Relaxed crystal structures

Zr3CdC (Pm-3m), relaxed in r2SCAN:
{"group": "Pm-3m", "cell": {"a": 4.565}, "sites": [["Cd", "1a", 0, 0, 0], ["C", "1b", 0.5, 0.5, 0.5], ["Zr", "3c", 0, 0.5, 0.5]]}

Zr3TlC (Pm-3m), relaxed in r2SCAN:
{"group": "Pm-3m", "cell": {"a": 4.571}, "sites": [["Tl", "1a", 0, 0, 0], ["C", "1b", 0.5, 0.5, 0.5], ["Zr", "3c", 0, 0.5, 0.5]]}

Zr3InC (Pm-3m), relaxed in PBEsol:
{"group": "Pm-3m", "cell": {"a": 4.526}, "sites": [["In", "1a", 0, 0, 0], ["C", "1b", 0.5, 0.5, 0.5], ["Zr", "3c", 0, 0.5, 0.5]]}

Th3CO (P3m1), relaxed in r2SCAN:
{"group": "P3m1", "cell": {"a": 3.674, "c": 9.238}, "sites": [["Th", "1a", 0, 0, 0], ["Th", "1b", "1/3", "2/3", 0.3233], ["Th", "1c", "2/3", "1/3", 0.6771], ["C", "1c", "2/3", "1/3", 0.1567], ["O", "1b", "1/3", "2/3", 0.8431]]}

Th3PbC (Pm-3m), relaxed in PBEsol:
{"group": "Pm-3m", "cell": {"a": 5.035}, "sites": [["Pb", "1a", 0, 0, 0], ["C", "1b", 0.5, 0.5, 0.5], ["Th", "3c", 0, 0.5, 0.5]]}

Th3CdC (Pm-3m), relaxed in r2SCAN:
{"group": "Pm-3m", "cell": {"a": 5.095}, "sites": [["Cd", "1a", 0, 0, 0], ["C", "1b", 0.5, 0.5, 0.5], ["Th", "3c", 0, 0.5, 0.5]]}

Th3HgC (Pm-3m), relaxed in PBEsol:
{"group": "Pm-3m", "cell": {"a": 5.004}, "sites": [["Hg", "1a", 0, 0, 0], ["C", "1b", 0.5, 0.5, 0.5], ["Th", "3c", 0, 0.5, 0.5]]}
